Relaxed structures from a DFT study of interstitial H in amorphous In-Ga oxide (In:Ga = 1:1)

They can include metastable forms and reference structures, such as a clean host or a free molecule. Learned potentials proposed many of the starting structures, and made any amorphous part.

A periodic cell (Ga36HIn36O108, charge +1), relaxed in r2SCAN:
181
Lattice="13.3057 0 0 0 13.3057 0 0 0 13.3057" pbc="T T T"
In 10.958 12.896 0.001
In 8.731 6.207 0.089
O 11.594 10.828 0.087
O 10.231 7.679 0.319
In 0.519 1.577 0.542
O 2.088 5.884 0.548
O 5.254 2.683 0.557
O 8.046 4.187 0.729
In 5.994 8.304 0.728
Ga 11.835 4.073 0.833
O 6.632 6.263 0.82
O 5.995 10.393 0.874
Ga 9.164 2.759 1.074
In 2.918 7.681 1.136
Ga 7.871 0.018 1.314
O 12.646 5.666 1.255
Ga 2.218 11.026 1.305
Ga 3.572 2.82 1.413
O 9.428 12.437 1.421
O 12.045 0.589 1.474
In 12.87 9.635 1.519
O 1.785 9.253 1.614
O 9.293 9.607 1.82
O 13.3 3.18 1.942
O 8.025 1.699 2.005
O 10.551 3.519 1.983
O 0.538 11.371 2.049
In 1.063 4.972 2.246
O 1.238 0.719 2.324
O 4.575 7.881 2.324
O 6.397 13.013 2.331
O 9.203 6.268 2.395
O 3.462 11.817 2.433
O 2.923 4.098 2.549
Ga 9.89 7.992 2.509
O 3.993 1.436 2.557
In 7.165 5.297 2.632
O 11.782 8.22 2.634
Ga 12.773 12.691 2.644
Ga 9.698 11.164 2.715
In 6.052 1.829 2.802
In 5.522 11.203 2.854
Ga 2.81 0.141 3.126
O 5.612 3.921 3.058
O 11.422 11.386 3.308
O 1.079 6.714 3.427
In 13.149 2.039 3.715
O 8.287 3.886 3.74
O 6.224 9.356 3.699
In 10.179 4.661 3.777
Ga 12.616 7.15 3.872
O 8.331 11.309 3.948
Ga 4.088 4.387 3.979
O 12.038 5.434 4.145
Ga 5.106 7.778 4.103
O 12.694 0.117 4.339
O 6.574 6.615 4.251
O 9.284 8.465 4.288
O 3.759 6.156 4.431
Ga 7.796 9.606 4.59
O 6.787 1.54 4.753
O 11.478 2.919 4.838
O 1.048 3.293 4.848
O 2.414 0.327 4.872
O 5.751 12.097 4.859
Ga 2.119 6.712 5.001
In 7.676 13.005 5.025
Ga 11.491 12.041 5.139
Ga 7.635 3.075 5.245
O 3.988 3.277 5.433
O 10.038 13.275 5.376
O 12.09 7.952 5.46
O 9.105 5.646 5.614
O 1.566 8.421 5.564
Ga 10.438 8.706 5.736
Ga 7.296 5.99 5.805
O 4.458 8.366 5.768
O 10.492 10.524 5.825
Ga 10.578 1.66 5.852
In 12.914 4.434 5.866
O 2.986 11.119 5.914
In 2.385 2.093 6.07
O 6.604 4.299 6.15
Ga 2.965 9.377 6.221
O 9.004 2.549 6.319
O 1.06 5.952 6.302
O 7.813 9.736 6.404
O 12.74 11.776 6.473
In 4.601 12.288 6.497
In 1.393 12.494 6.47
O 0.718 1.181 6.998
In 0.152 7.818 7.079
O 7.846 12.845 7.112
In 4.848 3.949 7.23
O 11.612 5.532 7.205
Ga 9.851 5.97 7.23
In 9.224 11.303 7.245
O 3.19 0.247 7.336
O 9.716 7.839 7.294
O 6.859 6.872 7.392
O 11.215 2.005 7.596
O 3.787 5.707 7.623
In 4.667 7.526 7.78
Ga 7.659 8.688 7.946
O 0.224 3.886 7.955
O 2.884 8.781 8.02
O 3.08 3.01 8.068
Ga 12.983 2.089 8.151
O 12.254 9.133 8.225
Ga 12.522 11.047 8.249
O 1.146 11.09 8.174
In 9.401 2.763 8.361
O 5.534 11.906 8.361
O 5.845 9.056 8.458
In 2.1 4.892 8.581
O 9.09 4.9 8.602
O 10.806 11.768 8.58
O 5.454 1.233 8.725
Ga 6.9 13.255 8.666
Ga 12.327 5.397 8.893
O 0.553 6.494 8.902
O 8.811 9.999 8.863
O 5.967 4.181 9.035
O 7.853 1.695 9.146
In 3.393 1.161 9.178
Ga 2.072 9.95 9.226
In 10.427 8.469 9.268
In 7.234 5.786 9.418
Ga 5.264 10.481 9.452
O 8.195 7.702 9.632
Ga 6.252 2.544 9.743
O 13.027 1.385 9.833
O 11.066 6.534 9.857
O 3.525 10.651 10.15
O 12.1 4.127 10.218
O 7.723 12.643 10.22
O 2.872 6.543 10.289
In 9.606 11.475 10.322
O 12.956 11.584 10.261
O 9.861 2.76 10.457
O 5.757 6.988 10.463
Ga 1.207 7.228 10.527
O 1.038 9.029 10.479
O 2.266 13.248 10.532
O 1.809 3.901 10.622
Ga 0.422 13.18 10.663
In 10.032 4.868 10.774
O 4.194 2.147 10.926
Ga 7.002 8.327 10.942
O 10.757 9.579 11.015
O 6.208 9.99 10.952
In 8.54 1.098 11.301
In 11.55 1.856 11.294
O 10.407 13.252 11.267
Ga 0.202 4.3 11.387
O 8.01 5.309 11.436
O 6.817 2.495 11.521
Ga 4.261 6.578 11.467
Ga 3.169 11.903 11.512
In 12.765 10.081 11.629
Ga 3.199 3.462 11.749
O 0.323 6.122 11.763
O 4.828 12.528 11.975
O 4.478 4.802 12.055
O 8.713 11.135 12.217
O 12.993 0.435 12.287
In 5.364 1.148 12.447
In 6.654 11.411 12.408
O 7.728 8.251 12.638
O 12.726 3.183 12.662
In 6.412 4.278 12.744
O 10.668 5.13 12.772
O 4.26 7.815 12.824
O 2.057 11.4 12.832
O 7.226 0.152 12.889
O 9.867 1.738 13.009
In 12.015 6.843 12.988
O 13.103 8.58 13.021
In 9.68 9.568 13.005
H 1.423 6.067 13.155
O 2.42 2.635 13.273

A periodic cell (Ga36HIn36O108, charge +1), relaxed in HSE06:
181
Lattice="13.3057 0 0 0 13.3057 0 0 0 13.3057" pbc="T T T"
In 10.962 12.882 0.012
In 8.714 6.209 0.084
O 11.589 10.824 0.074
O 10.213 7.675 0.301
O 5.241 2.657 0.529
O 2.083 5.931 0.547
In 0.514 1.581 0.554
O 8.029 4.194 0.712
In 5.998 8.299 0.725
Ga 11.827 4.072 0.829
O 6.646 6.278 0.845
O 5.997 10.381 0.889
Ga 9.149 2.768 1.058
In 2.935 7.712 1.124
O 12.648 5.655 1.24
Ga 7.862 0.028 1.294
Ga 2.211 11.046 1.319
Ga 3.582 2.811 1.42
O 9.416 12.44 1.411
O 12.052 0.571 1.459
In 12.875 9.631 1.497
O 1.783 9.264 1.579
O 9.313 9.617 1.815
O 7.999 1.71 1.973
O 13.297 3.185 1.95
O 10.532 3.531 1.965
O 0.521 11.36 2.056
In 1.073 4.979 2.208
O 1.236 0.717 2.324
O 4.575 7.897 2.323
O 6.395 13.012 2.315
O 9.201 6.278 2.397
O 2.913 4.092 2.546
Ga 9.888 8 2.507
O 3.454 11.82 2.461
O 3.997 1.44 2.578
In 7.15 5.297 2.634
O 11.784 8.221 2.614
Ga 9.693 11.176 2.713
Ga 12.768 12.692 2.652
In 6.053 1.818 2.814
In 5.521 11.218 2.86
O 5.598 3.911 3.048
Ga 2.802 0.151 3.143
O 11.404 11.413 3.321
O 1.055 6.7 3.412
In 13.154 2.049 3.72
O 8.279 3.906 3.741
O 6.213 9.381 3.723
In 10.166 4.673 3.757
Ga 12.599 7.146 3.861
Ga 4.077 4.387 3.974
O 8.336 11.318 3.957
Ga 5.105 7.788 4.097
O 12.003 5.445 4.155
O 6.557 6.611 4.25
O 12.679 0.141 4.329
O 9.283 8.485 4.282
O 3.737 6.156 4.424
Ga 7.795 9.62 4.597
O 6.832 1.538 4.738
O 11.478 2.926 4.821
O 2.385 0.338 4.883
O 1.028 3.262 4.895
O 5.76 12.121 4.865
Ga 2.095 6.72 4.978
In 7.691 13.003 5.044
Ga 11.488 12.06 5.149
Ga 7.646 3.085 5.249
O 3.965 3.3 5.445
O 12.08 7.964 5.442
O 10.042 13.296 5.378
O 9.088 5.646 5.625
O 1.566 8.427 5.564
Ga 10.43 8.713 5.734
Ga 10.582 1.68 5.84
Ga 7.286 5.988 5.803
O 4.442 8.365 5.758
O 10.499 10.531 5.843
In 12.903 4.438 5.861
O 2.997 11.126 5.939
In 2.393 2.088 6.089
O 6.584 4.297 6.13
Ga 2.957 9.382 6.222
O 9.016 2.57 6.323
O 1.008 5.98 6.259
O 7.827 9.717 6.41
O 12.75 11.803 6.474
In 4.621 12.269 6.508
In 1.412 12.5 6.497
O 0.778 1.169 7.079
In 0.136 7.817 7.053
O 7.863 12.813 7.114
In 4.834 3.988 7.222
O 11.598 5.491 7.207
Ga 9.848 5.963 7.233
O 3.244 0.257 7.332
O 9.733 7.83 7.29
In 9.232 11.279 7.265
O 6.842 6.866 7.388
O 11.239 2.024 7.576
O 3.769 5.717 7.659
In 4.66 7.532 7.751
O 0.249 3.892 7.96
Ga 7.65 8.679 7.954
O 2.903 8.798 8.019
O 3.112 3.014 8.089
Ga 12.996 2.1 8.164
O 12.261 9.125 8.211
Ga 12.527 11.042 8.234
O 1.144 11.078 8.167
In 9.438 2.77 8.358
O 5.562 11.875 8.351
O 5.839 9.036 8.47
In 2.111 4.87 8.638
O 9.085 4.893 8.605
O 10.811 11.739 8.596
Ga 6.924 13.229 8.669
O 5.483 1.182 8.81
Ga 12.335 5.402 8.885
O 0.563 6.489 8.894
O 8.82 9.979 8.867
O 5.991 4.169 9.007
O 7.893 1.693 9.112
In 3.415 1.161 9.181
Ga 2.07 9.948 9.228
In 10.432 8.466 9.255
In 7.234 5.783 9.421
Ga 5.256 10.467 9.455
O 8.177 7.694 9.625
Ga 6.319 2.541 9.702
O 13.002 1.383 9.841
O 11.051 6.53 9.828
O 3.521 10.656 10.148
O 12.104 4.146 10.214
O 7.782 12.653 10.202
O 2.86 6.529 10.322
In 9.614 11.463 10.332
O 12.982 11.583 10.271
O 9.884 2.753 10.454
O 5.763 6.967 10.481
Ga 1.199 7.223 10.523
O 1.036 9.022 10.474
O 2.27 13.238 10.508
O 1.802 3.909 10.655
Ga 0.428 13.189 10.666
In 10.038 4.866 10.77
Ga 6.993 8.32 10.94
O 4.149 2.12 10.959
O 10.754 9.57 11.003
O 6.205 9.987 10.951
In 8.556 1.087 11.296
In 11.55 1.842 11.313
O 10.414 13.235 11.298
Ga 0.187 4.311 11.396
O 8.014 5.296 11.43
O 6.822 2.48 11.493
Ga 4.265 6.563 11.475
Ga 3.176 11.914 11.509
In 12.746 10.072 11.607
Ga 3.192 3.448 11.775
O 0.307 6.132 11.766
O 4.842 12.517 11.969
O 4.485 4.788 12.063
O 8.691 11.094 12.2
O 13.012 0.457 12.289
In 5.374 1.137 12.411
In 6.643 11.386 12.427
O 7.712 8.241 12.634
O 12.712 3.188 12.665
In 6.414 4.247 12.724
O 10.661 5.142 12.761
O 4.275 7.806 12.828
O 7.226 0.134 12.867
O 2.094 11.44 12.856
O 9.849 1.744 12.999
In 12.003 6.843 13
O 13.069 8.586 13.006
In 9.683 9.565 13.005
H 1.422 6.099 13.153
O 2.401 2.653 13.304

A periodic cell (Ga36HIn36O108, net moment 1 μB), relaxed in r2SCAN:
181
Lattice="13.3057 0 0 0 13.3057 0 0 0 13.3057" pbc="T T T"
In 10.995 12.945 0.018
In 8.737 6.234 0.108
O 11.6 10.868 0.112
O 10.239 7.71 0.328
In 0.554 1.572 0.562
O 5.31 2.646 0.638
In 5.951 8.312 0.74
O 8.063 4.207 0.767
Ga 11.876 4.1 0.859
O 6.633 6.279 0.854
O 5.989 10.408 0.887
Ga 9.197 2.788 1.103
O 12.694 5.717 1.235
Ga 7.895 0.047 1.317
In 2.854 7.596 1.291
Ga 2.245 11.027 1.323
Ga 3.59 2.705 1.434
O 9.452 12.459 1.427
O 12.073 0.631 1.512
In 12.891 9.671 1.56
O 1.794 9.274 1.679
O 9.32 9.637 1.849
O 0.068 3.234 1.94
O 8.076 1.711 2.044
O 10.59 3.548 2.009
In 1.209 5.036 1.972
O 0.56 11.42 2.048
O 1.256 0.743 2.391
O 9.217 6.295 2.414
O 4.578 7.972 2.376
O 6.439 13.026 2.359
O 2.996 4.111 2.455
Ga 9.908 8.016 2.531
O 3.483 11.831 2.453
O 11.799 8.232 2.645
O 4.025 1.444 2.691
In 7.189 5.325 2.662
Ga 9.727 11.2 2.732
Ga 12.809 12.733 2.683
In 6.094 1.851 2.818
In 5.545 11.22 2.872
O 5.661 3.938 3.109
Ga 2.823 0.134 3.182
O 11.453 11.412 3.328
O 1.091 6.672 3.388
In 13.16 2.093 3.706
O 6.264 9.389 3.734
O 8.307 3.905 3.766
In 10.192 4.674 3.813
Ga 12.64 7.132 3.854
Ga 4.098 4.388 3.959
O 8.368 11.336 3.977
Ga 5.147 7.81 4.13
O 12.024 5.452 4.189
O 6.607 6.643 4.283
O 9.311 8.483 4.314
O 12.698 0.165 4.372
O 3.779 6.157 4.416
Ga 7.836 9.633 4.619
O 6.804 1.559 4.78
O 11.483 2.937 4.848
O 2.461 0.302 4.935
O 1.06 3.26 4.91
O 5.769 12.115 4.884
Ga 2.124 6.694 4.963
In 7.692 13.025 5.05
Ga 11.511 12.066 5.162
Ga 7.648 3.096 5.269
O 3.987 3.305 5.434
O 12.125 7.97 5.447
O 10.056 13.293 5.401
O 1.603 8.411 5.547
O 9.131 5.661 5.658
Ga 7.327 6.011 5.839
O 4.496 8.368 5.797
Ga 10.479 8.719 5.754
O 10.508 10.541 5.844
Ga 10.596 1.679 5.871
In 12.931 4.44 5.885
O 3.01 11.112 5.961
In 2.405 2.092 6.103
O 6.622 4.322 6.172
Ga 2.989 9.364 6.229
O 9.017 2.562 6.338
O 1.062 5.957 6.261
O 7.826 9.759 6.434
O 12.763 11.779 6.486
In 4.612 12.309 6.52
In 1.419 12.501 6.519
O 0.751 1.176 7.062
In 0.173 7.799 7.067
O 7.877 12.879 7.138
In 4.853 3.989 7.227
O 11.645 5.533 7.247
Ga 9.889 5.986 7.276
O 9.74 7.859 7.31
In 9.236 11.318 7.266
O 3.214 0.249 7.397
O 6.873 6.891 7.421
O 11.23 2.033 7.613
O 3.782 5.726 7.672
In 4.688 7.534 7.806
O 0.244 3.895 7.981
Ga 7.676 8.704 7.974
O 2.895 8.784 8.037
O 3.115 3.016 8.062
Ga 12.999 2.106 8.178
O 12.278 9.14 8.22
O 1.158 11.121 8.203
Ga 12.536 11.052 8.262
In 9.403 2.783 8.381
O 5.586 11.907 8.36
O 5.861 9.066 8.49
O 9.091 4.912 8.622
O 10.824 11.78 8.594
In 2.128 4.862 8.667
Ga 6.919 13.284 8.693
O 5.455 1.224 8.8
Ga 12.376 5.386 8.946
O 0.59 6.516 8.865
O 8.832 10.013 8.889
O 5.975 4.204 9.042
In 3.388 1.209 9.231
O 7.845 1.733 9.172
Ga 2.099 9.978 9.23
In 10.456 8.492 9.283
In 7.253 5.794 9.457
Ga 5.288 10.506 9.469
O 8.198 7.719 9.66
O 13.011 1.372 9.844
Ga 6.225 2.575 9.786
O 11.052 6.537 9.824
O 3.548 10.682 10.153
O 7.752 12.665 10.236
O 12.162 4.153 10.312
In 9.633 11.503 10.346
O 12.955 11.597 10.278
O 2.844 6.493 10.375
O 9.874 2.784 10.473
O 5.755 7.006 10.499
Ga 1.203 7.279 10.494
O 1.064 9.076 10.482
O 1.79 3.804 10.572
O 2.265 13.261 10.555
Ga 0.42 13.191 10.685
In 10.076 4.885 10.807
O 4.197 2.238 10.951
Ga 7.01 8.346 10.969
O 10.783 9.596 11.035
O 6.206 10.006 10.983
In 8.55 1.127 11.324
In 11.581 1.916 11.307
O 10.417 13.286 11.286
Ga 0.308 4.368 11.537
O 8.033 5.323 11.465
Ga 4.274 6.562 11.508
Ga 3.175 11.922 11.527
O 6.825 2.517 11.554
O 0.186 6.238 11.62
In 12.791 10.114 11.663
Ga 3.109 3.499 11.867
O 4.836 12.549 11.977
O 4.502 4.793 12.109
O 8.712 11.14 12.224
O 12.996 0.433 12.314
In 5.329 1.18 12.448
In 6.659 11.436 12.431
O 12.715 3.167 12.701
O 7.713 8.265 12.672
In 6.423 4.278 12.792
O 10.674 5.16 12.814
H 1.903 5.635 12.789
O 2.078 11.39 12.847
O 7.22 0.176 12.906
O 4.186 7.751 12.908
O 9.872 1.76 13.034
In 12.029 6.893 12.979
In 9.705 9.605 13.034
O 1.804 4.714 13.071
O 13.114 8.634 13.062
O 2.573 2.237 13.27

A periodic cell (Ga36HIn36O108, net moment 1 μB), relaxed in HSE06:
181
Lattice="13.3057 0 0 0 13.3057 0 0 0 13.3057" pbc="T T T"
In 11.005 12.93 0.026
In 8.718 6.239 0.101
O 11.6 10.863 0.098
O 10.22 7.708 0.305
In 0.547 1.575 0.576
O 5.3 2.62 0.611
O 8.046 4.214 0.748
In 5.947 8.302 0.739
Ga 11.868 4.1 0.857
O 6.642 6.29 0.879
O 5.988 10.393 0.903
Ga 9.181 2.798 1.084
O 12.692 5.707 1.225
Ga 7.89 0.055 1.298
In 2.867 7.61 1.296
Ga 2.242 11.041 1.338
Ga 3.6 2.7 1.438
O 9.443 12.46 1.414
O 12.08 0.609 1.499
In 12.905 9.66 1.536
O 1.794 9.28 1.643
O 9.343 9.647 1.844
O 8.052 1.722 2.009
O 0.058 3.233 1.95
O 10.569 3.561 1.99
In 1.21 5.032 1.951
O 0.546 11.403 2.061
O 6.439 13.023 2.342
O 1.25 0.738 2.394
O 9.215 6.307 2.413
O 4.581 7.984 2.38
O 2.984 4.1 2.459
Ga 9.909 8.024 2.529
O 3.477 11.832 2.483
O 11.803 8.235 2.627
O 4.029 1.441 2.698
In 7.175 5.325 2.663
Ga 9.724 11.213 2.73
Ga 12.807 12.731 2.692
In 6.094 1.838 2.824
In 5.546 11.234 2.879
O 5.65 3.926 3.098
Ga 2.817 0.142 3.198
O 11.436 11.44 3.344
O 1.075 6.664 3.369
In 13.17 2.098 3.715
O 8.302 3.927 3.767
In 10.182 4.687 3.791
Ga 12.63 7.131 3.845
O 6.256 9.415 3.759
Ga 4.091 4.387 3.955
O 8.376 11.345 3.985
Ga 5.152 7.823 4.128
O 11.996 5.465 4.197
O 6.594 6.64 4.283
O 9.314 8.504 4.309
O 12.684 0.186 4.363
O 3.76 6.154 4.415
Ga 7.839 9.647 4.626
O 6.851 1.558 4.761
O 11.485 2.946 4.828
O 2.429 0.318 4.944
Ga 2.106 6.702 4.94
O 5.777 12.141 4.889
O 1.038 3.235 4.955
In 7.707 13.024 5.066
Ga 11.508 12.086 5.172
Ga 7.66 3.106 5.27
O 10.059 0.009 5.401
O 3.968 3.325 5.444
O 12.119 7.981 5.432
O 1.604 8.416 5.55
O 9.116 5.663 5.669
Ga 7.318 6.009 5.838
O 4.481 8.369 5.788
Ga 10.476 8.726 5.753
Ga 10.601 1.699 5.856
In 12.918 4.445 5.88
O 10.519 10.548 5.864
O 3.022 11.121 5.982
In 2.414 2.091 6.122
O 6.604 4.321 6.153
O 1.017 5.981 6.221
Ga 2.981 9.372 6.23
O 9.031 2.585 6.339
O 7.841 9.74 6.441
O 12.772 11.812 6.489
In 4.635 12.29 6.533
In 1.438 12.51 6.544
In 0.162 7.8 7.046
O 0.811 1.169 7.139
O 7.891 12.844 7.137
In 4.841 4.025 7.22
O 11.629 5.49 7.25
Ga 9.886 5.98 7.281
O 9.761 7.851 7.307
In 9.245 11.293 7.286
O 3.27 0.263 7.392
O 6.857 6.888 7.416
O 11.253 2.051 7.591
O 3.772 5.736 7.708
In 4.682 7.542 7.78
O 0.266 3.901 7.984
Ga 7.666 8.697 7.985
O 2.913 8.802 8.035
O 3.146 3.021 8.08
Ga 13.011 2.116 8.191
O 12.287 9.134 8.207
Ga 12.541 11.049 8.246
O 1.157 11.107 8.192
In 9.442 2.792 8.376
O 5.611 11.882 8.356
O 5.853 9.051 8.501
O 9.084 4.905 8.625
O 10.829 11.75 8.61
In 2.134 4.845 8.703
Ga 6.944 13.259 8.694
O 5.485 1.176 8.889
Ga 12.38 5.392 8.939
O 0.596 6.514 8.854
O 8.842 9.993 8.893
O 5.999 4.193 9.017
O 7.885 1.732 9.129
In 3.413 1.209 9.234
Ga 2.098 9.977 9.232
In 10.464 8.49 9.269
In 7.249 5.794 9.463
Ga 5.279 10.496 9.474
Ga 6.301 2.571 9.742
O 8.175 7.713 9.655
O 11.035 6.533 9.796
O 12.985 1.371 9.851
O 3.542 10.691 10.151
O 7.814 12.677 10.215
O 12.16 4.168 10.305
O 12.986 11.597 10.287
O 2.829 6.481 10.408
In 9.641 11.49 10.357
O 9.892 2.778 10.468
O 5.753 6.986 10.519
Ga 1.194 7.272 10.491
O 1.062 9.069 10.475
O 2.269 13.257 10.535
O 1.781 3.816 10.595
Ga 0.426 13.203 10.689
In 10.08 4.883 10.803
O 4.151 2.214 10.985
Ga 6.995 8.338 10.971
O 10.783 9.591 11.021
O 6.199 10.004 10.984
In 8.568 1.115 11.319
In 11.579 1.905 11.325
O 10.424 13.267 11.316
O 6.834 2.502 11.525
Ga 0.291 4.379 11.54
O 8.036 5.312 11.458
Ga 4.271 6.547 11.522
Ga 3.181 11.935 11.528
O 0.16 6.246 11.615
In 12.775 10.104 11.639
Ga 3.097 3.489 11.885
O 4.848 12.539 11.978
O 4.505 4.779 12.119
O 8.687 11.093 12.205
O 13.008 0.455 12.315
In 5.344 1.171 12.41
In 6.647 11.409 12.456
O 12.701 3.176 12.702
O 7.687 8.25 12.672
In 6.421 4.249 12.774
O 10.663 5.172 12.803
H 1.88 5.657 12.788
O 7.223 0.156 12.883
O 4.191 7.733 12.923
O 2.113 11.428 12.872
O 9.859 1.768 13.022
In 12.017 6.889 12.99
O 13.083 8.636 13.043
In 9.716 9.608 13.036
O 1.791 4.742 13.075
O 2.538 2.268 13.302

A periodic cell (Ga36HIn36O108, charge +1), relaxed in r2SCAN:
181
Lattice="13.3057 0 0 0 13.3057 0 0 0 13.3057" pbc="T T T"
O 13.109 8.786 0.015
O 11.509 10.964 0.037
In 10.938 13.026 0.018
In 8.782 6.196 0.098
O 10.261 7.696 0.235
In 0.573 1.601 0.505
O 2.159 5.672 0.483
O 5.27 2.722 0.555
H 1.286 8.93 0.595
O 8.066 4.187 0.736
In 6.047 8.331 0.703
Ga 11.817 4.082 0.841
O 6.674 6.277 0.819
O 6.098 10.414 0.86
Ga 9.169 2.762 1.103
In 3.139 7.275 1.095
O 2.118 9.093 1.13
Ga 2.23 10.963 1.223
Ga 7.841 0.027 1.311
Ga 3.592 2.804 1.42
O 12.599 5.651 1.389
O 9.419 12.488 1.436
O 12.136 0.57 1.516
In 12.291 9.88 1.697
O 9.455 9.622 1.801
O 0.028 3.134 1.935
O 8.013 1.704 2.01
O 10.574 3.479 2.027
O 1.373 0.458 2.107
In 1.141 4.955 2.126
O 0.596 11.107 2.125
O 4.643 7.898 2.32
O 9.188 6.259 2.386
O 3.484 11.688 2.392
O 6.44 12.994 2.411
O 4.048 1.347 2.472
In 7.155 5.295 2.633
Ga 9.825 7.972 2.583
Ga 13.095 12.698 2.559
O 2.878 3.924 2.666
O 11.703 8.126 2.656
Ga 9.653 11.217 2.719
In 6.06 1.838 2.808
In 5.543 11.162 2.832
Ga 2.896 0.053 3.08
O 5.597 3.922 3.054
O 11.44 11.308 3.215
O 1.071 6.659 3.428
In 12.915 2.062 3.675
O 6.24 9.342 3.715
O 8.255 3.874 3.757
In 10.151 4.627 3.824
Ga 12.613 7.07 3.847
Ga 4.085 4.36 4.003
O 8.316 11.302 3.959
Ga 5.122 7.758 4.117
O 11.999 5.389 4.202
O 12.784 0.057 4.255
O 6.591 6.602 4.262
O 9.246 8.455 4.325
O 3.758 6.148 4.374
Ga 7.782 9.612 4.637
O 2.467 0.27 4.818
O 6.747 1.539 4.77
O 11.352 2.884 4.851
O 0.931 3.172 4.854
O 5.722 12.052 4.859
Ga 2.121 6.688 4.983
In 7.608 12.99 5.014
Ga 11.558 12.018 5.067
Ga 7.605 3.068 5.271
O 12.108 7.935 5.428
O 10.093 13.226 5.359
O 3.963 3.26 5.458
O 9.109 5.625 5.639
O 1.592 8.39 5.581
Ga 10.469 8.705 5.731
Ga 7.301 5.984 5.826
O 4.48 8.322 5.793
O 10.514 10.525 5.768
Ga 10.512 1.617 5.902
In 12.923 4.418 5.881
O 2.995 11.08 5.941
In 2.35 2.051 6.015
O 6.574 4.303 6.152
O 1.094 5.908 6.3
Ga 2.994 9.335 6.252
O 8.939 2.491 6.362
O 7.829 9.791 6.432
O 12.783 11.709 6.411
In 1.412 12.464 6.447
In 4.585 12.286 6.497
O 0.698 1.134 6.974
In 0.149 7.78 7.059
O 7.864 12.861 7.099
O 11.636 5.543 7.196
Ga 9.877 5.993 7.246
In 9.28 11.341 7.211
O 3.181 0.262 7.312
In 4.829 3.93 7.254
O 9.732 7.861 7.283
O 6.885 6.891 7.398
O 11.193 2.008 7.612
O 3.797 5.708 7.632
In 4.696 7.515 7.853
O 0.209 3.872 7.963
Ga 7.688 8.723 7.955
Ga 12.983 2.07 8.121
O 3.043 3.016 8.071
O 2.905 8.789 8.063
O 12.274 9.133 8.197
Ga 12.546 11.04 8.226
O 1.151 11.116 8.2
In 9.387 2.792 8.388
O 5.864 9.102 8.429
O 5.525 11.941 8.361
In 2.093 4.904 8.579
O 9.089 4.907 8.586
O 10.858 11.809 8.551
O 5.451 1.262 8.703
Ga 6.907 13.275 8.657
Ga 12.337 5.384 8.896
O 0.555 6.504 8.887
O 8.876 10.037 8.854
O 5.987 4.191 9.032
In 3.384 1.183 9.162
O 7.851 1.702 9.171
In 10.461 8.496 9.268
Ga 2.061 9.958 9.251
In 7.271 5.794 9.399
Ga 5.251 10.504 9.436
O 8.21 7.739 9.624
O 13.032 1.384 9.803
Ga 6.233 2.557 9.757
O 11.022 6.522 9.76
O 3.519 10.681 10.154
O 7.713 12.648 10.22
O 12.124 4.148 10.261
O 2.867 6.577 10.263
O 5.743 7.017 10.333
In 9.657 11.521 10.309
O 12.958 11.588 10.293
O 9.856 2.808 10.484
Ga 1.202 7.25 10.525
O 1.037 9.057 10.541
O 2.256 13.285 10.521
O 1.793 3.992 10.669
Ga 0.409 13.193 10.66
In 10.073 4.915 10.811
O 4.19 2.189 10.91
Ga 6.983 8.34 10.907
O 6.185 10 10.94
O 10.818 9.595 11.023
O 10.404 0.01 11.242
In 8.541 1.123 11.298
In 11.59 1.935 11.252
O 8.03 5.34 11.436
Ga 4.289 6.567 11.395
O 6.82 2.505 11.528
Ga 0.21 4.437 11.468
Ga 3.143 11.941 11.502
O 0.146 6.271 11.685
In 12.807 10.142 11.724
Ga 3.194 3.514 11.764
O 4.535 4.807 11.988
O 4.798 12.55 12.005
O 8.718 11.164 12.186
O 12.971 0.496 12.271
In 5.334 1.182 12.446
In 6.661 11.451 12.351
O 7.74 8.264 12.594
O 12.756 3.237 12.682
In 6.441 4.296 12.737
O 10.701 5.14 12.821
O 4.398 7.755 12.775
O 1.966 11.465 12.791
O 7.204 0.176 12.892
In 9.627 9.549 12.924
O 9.886 1.745 13.041
In 12.139 6.932 13.178
O 2.47 2.589 13.261
